Relaxed surfaces of NaSn6Ge24MoTe32 (P1)

Miller indices refer to the conventional cell with roughly a = 12.2 Å, b = 12.2 Å, c = 12.2 Å, alpha = 88.0°, beta = 88.1°, gamma = 88.3°. A slab's termination, or an adsorbate's site, needn't be the most stable one. Unless it was free, the lattice is the bulk crystal's, which may come from another functional.

A (001) slab (24 Ge, 1 Mo, 1 Na, 6 Sn and 32 Te atoms, net moment 3 μB), relaxed in r2SCAN+rVV10 with the first 32 atoms held:
64
Lattice="12.1533 0 0 -0.3527 12.1657 0 0 0 24.2171" pbc="T T F"
Ge 0.334 2.696 10.387
Ge 6.414 2.71 10.414
Ge 9.353 5.728 10.439
Ge 0.141 8.766 10.408
Ge 6.217 8.761 10.418
Ge 9.177 11.802 10.395
Ge 3.268 5.729 10.468
Ge 3.064 11.801 10.465
Te 3.581 2.469 10.555
Te 0.458 5.524 10.576
Te 3.384 8.557 10.648
Te 9.465 8.56 10.649
Te 6.347 11.587 10.605
Te 9.66 2.474 10.653
Te 6.545 5.528 10.651
Te 0.274 11.572 10.838
Sn 3.539 2.526 13.538
Ge 9.597 2.572 13.471
Sn 0.408 5.47 13.544
Ge 6.481 5.599 13.454
Ge 3.274 8.629 13.456
Ge 9.356 8.642 13.464
Te 3.647 5.524 13.614
Te 3.203 11.46 13.617
Sn 6.384 11.661 13.561
Te 6.762 2.477 13.73
Te 9.593 5.402 13.725
Te 6.55 8.431 13.688
Te 0.452 8.617 13.706
Mo 0.316 11.507 13.665
Te 9.621 11.469 13.717
Te 0.546 2.193 13.753
Te 0.553 2.622 7.643
Te 6.66 2.607 7.635
Te 3.513 5.548 7.646
Te 6.403 8.508 7.642
Na 0.159 11.704 7.591
Sn 6.202 11.79 7.61
Te 9.584 5.501 7.659
Te 0.329 8.548 7.684
Te 3.175 11.578 7.699
Te 9.321 11.559 7.66
Ge 3.286 2.795 7.788
Ge 0.208 5.627 7.796
Ge 9.41 2.757 7.865
Ge 6.255 5.724 7.862
Ge 3.065 8.829 7.88
Ge 9.16 8.83 7.866
Te 3.561 8.509 16.427
Ge 0.169 8.611 16.444
Ge 6.315 8.699 16.442
Ge 9.316 11.735 16.449
Te 9.761 2.32 16.481
Ge 0.349 2.553 16.482
Ge 6.533 2.679 16.475
Te 6.69 5.431 16.469
Ge 9.451 5.644 16.457
Te 9.589 8.398 16.454
Te 0.293 11.423 16.454
Te 3.76 2.439 16.622
Te 0.471 5.341 16.605
Sn 3.421 5.566 16.599
Te 6.512 11.468 16.628
Sn 3.301 11.647 16.59

A (001) slab (24 Ge, 1 Mo, 1 Na, 6 Sn and 32 Te atoms, net moment 3 μB), relaxed in r2SCAN+rVV10 with the first 32 atoms held:
64
Lattice="12.1533 0 0 -0.3527 12.1657 0 0 0 24.2786" pbc="T T F"
Ge 9.167 2.976 10.494
Ge 6.051 6.002 10.477
Ge 2.844 9.033 10.479
Ge 8.926 9.045 10.487
Sn 3.109 2.929 10.561
Sn -0.022 5.874 10.568
Te 3.217 5.928 10.637
Te 2.773 11.864 10.64
Sn 5.954 12.065 10.584
Te 9.163 5.806 10.749
Te 6.12 8.835 10.711
Te 0.022 9.021 10.729
Mo -0.114 11.91 10.688
Te 9.191 11.872 10.74
Te 0.116 2.596 10.776
Te 6.332 2.881 10.753
Ge 6.006 8.982 13.548
Te -0.083 11.796 13.515
Ge 0.05 2.879 13.607
Ge 6.198 2.935 13.58
Sn 3.107 5.872 13.641
Ge 9.155 5.934 13.573
Ge -0.116 8.994 13.559
Ge 9 12.014 13.575
Te 6.163 11.797 13.711
Sn 2.922 11.948 13.664
Te 3.363 2.748 13.83
Te 9.404 2.669 13.795
Te 0.113 5.686 13.827
Te 6.337 5.739 13.796
Te 3.175 8.834 13.8
Te 9.234 8.757 13.773
Te 3.321 2.729 7.569
Te 0.182 5.734 7.599
Te 6.087 11.847 7.57
Te 9.368 2.733 7.706
Te 6.257 5.779 7.694
Te 3.099 8.829 7.689
Te 9.169 8.814 7.704
Ge 2.942 6.028 7.84
Ge 6.078 2.994 7.929
Ge 9.017 6.036 7.944
Ge -0.205 9.081 7.943
Ge 5.88 9.104 7.898
Te -0.047 11.874 7.857
Ge 2.769 12.116 7.853
Ge 8.874 12.116 7.939
Ge -0.01 2.93 7.964
Te 0.113 8.747 16.372
Te 9.128 11.74 16.422
Te 0.339 2.787 16.483
Te 6.435 2.777 16.51
Ge 9.169 2.951 16.528
Te 9.341 5.687 16.525
Ge 6.051 5.942 16.542
Te 6.182 8.723 16.472
Ge 2.839 9.023 16.517
Ge 8.925 9.011 16.495
Ge 3.041 3.006 16.573
Ge -0.059 5.779 16.567
Te 2.978 11.788 16.624
Te 3.292 5.759 16.696
Sn 6.063 12.006 16.742
Na -0.055 11.878 16.942

A (010) slab (24 Ge, 1 Mo, 1 Na, 6 Sn and 32 Te atoms, net moment 3 μB), relaxed in r2SCAN+rVV10 with the first 32 atoms held:
64
Lattice="12.1708 0 0 -0.416 12.1839 0 0 0 24.191" pbc="T T F"
Ge 2.972 5.963 10.438
Ge 2.71 12.021 10.42
Ge 8.813 12.002 10.449
Ge 0.007 2.871 10.492
Ge 6.088 2.874 10.471
Ge 9.046 5.954 10.503
Ge -0.193 9.033 10.456
Ge 5.885 8.99 10.455
Te 9.359 2.648 10.617
Te 3.27 2.669 10.625
Te 6.217 5.697 10.572
Te 3.057 8.773 10.642
Te -0.078 11.815 10.627
Te 6.005 11.785 10.641
Te 9.146 8.768 10.66
Te 0.154 5.698 10.776
Ge 9.231 2.739 13.427
Ge 3.113 2.787 13.44
Sn 6.235 5.776 13.546
Ge 2.933 8.916 13.482
Ge 9.006 8.937 13.5
Ge 6.015 11.855 13.463
Te 6.426 2.515 13.564
Te 0.313 2.826 13.555
Te 9.515 5.566 13.581
Mo 0.198 5.653 13.625
Na -0.064 11.77 13.614
Te 3.091 5.61 13.675
Te 0.132 8.479 13.681
Te 6.182 8.741 13.699
Te 3.079 11.693 13.657
Te 9.025 11.701 13.679
Te 6.323 2.626 7.631
Te 8.926 11.75 7.631
Te 3.017 11.817 7.637
Te 0.259 2.751 7.663
Te 3.207 5.737 7.679
Te 9.155 5.668 7.66
Sn -0.07 5.862 7.748
Te 6.114 8.73 7.656
Te 0.054 8.82 7.662
Sn -0.278 11.967 7.669
Ge 9.065 2.912 7.841
Ge 6.026 5.97 7.813
Ge 3.023 2.96 7.865
Ge 8.864 9.001 7.873
Ge 2.823 9.056 7.869
Ge 5.809 12.071 7.857
Te 3.282 2.496 16.35
Te 9.367 2.476 16.377
Te 0.28 5.668 16.376
Ge 3.103 5.917 16.408
Te 3.19 8.651 16.424
Te 9.281 8.737 16.437
Ge -0.133 8.899 16.413
Ge 5.944 8.893 16.426
Te 6.063 11.641 16.446
Ge 2.742 11.906 16.395
Ge 8.818 11.874 16.396
Sn 0.126 2.631 16.525
Sn 6.203 2.708 16.543
Sn 9.191 5.821 16.543
Te 6.224 5.661 16.586
Te 0.018 11.643 16.689

A (100) slab (24 Ge, 1 Mo, 1 Na, 6 Sn and 32 Te atoms, net moment 3 μB), relaxed in r2SCAN+rVV10 with the first 32 atoms held:
64
Lattice="12.1533 0 0 0.43 12.1834 0 0 0 24.1852" pbc="T T F"
Ge 3.118 0.218 10.397
Ge 9.251 0.17 10.444
Ge 0.257 3.131 10.447
Ge 6.337 3.157 10.433
Ge 6.551 9.302 10.407
Te 6.449 0.371 10.546
Ge 9.52 6.217 10.469
Sn 3.462 6.286 10.513
Ge 0.403 9.331 10.463
Te 0.342 0.364 10.556
Te 6.685 6.479 10.555
Te 3.716 9.559 10.586
Te 3.504 3.306 10.668
Te 9.583 3.404 10.661
Te 9.756 9.526 10.666
Te 0.468 6.512 10.839
Ge 9.452 3.24 13.505
Ge 3.339 3.311 13.504
Sn 6.659 6.409 13.541
Ge 9.705 9.4 13.493
Sn 6.438 0.349 13.56
Na 0.364 0.4 13.639
Sn 3.627 9.491 13.555
Te 3.383 0.519 13.703
Te 9.531 0.46 13.709
Te 6.623 3.457 13.713
Te 0.55 3.691 13.721
Mo 0.592 6.518 13.692
Te 3.479 6.471 13.74
Te 9.897 6.572 13.728
Te 0.622 9.348 13.712
Te 6.868 9.543 13.705
Te 3.677 6.346 7.517
Te 3.422 0.415 7.612
Te 9.462 0.408 7.638
Te 6.584 3.416 7.634
Sn 3.515 9.311 7.629
Te 6.788 9.543 7.611
Te 0.495 3.328 7.655
Te 9.616 6.493 7.675
Te 0.539 9.556 7.674
Ge 6.202 0.134 7.78
Ge 0.072 0.173 7.81
Ge 6.48 6.17 7.782
Sn 0.424 6.276 7.797
Ge 3.257 3.176 7.886
Ge 9.339 3.163 7.875
Ge 9.547 9.254 7.891
Ge 9.293 0.223 16.44
Te 9.667 3.522 16.436
Te 0.64 6.579 16.448
Ge 0.445 9.431 16.447
Te 9.842 9.643 16.446
Ge 3.149 0.247 16.468
Ge 0.294 3.217 16.462
Ge 6.37 3.231 16.457
Te 3.597 3.502 16.46
Ge 3.463 6.248 16.481
Ge 9.52 6.268 16.461
Ge 6.563 9.36 16.458
Te 6.513 0.479 16.615
Te 6.723 6.577 16.589
Te 3.791 9.642 16.599
Te 0.422 0.485 16.743
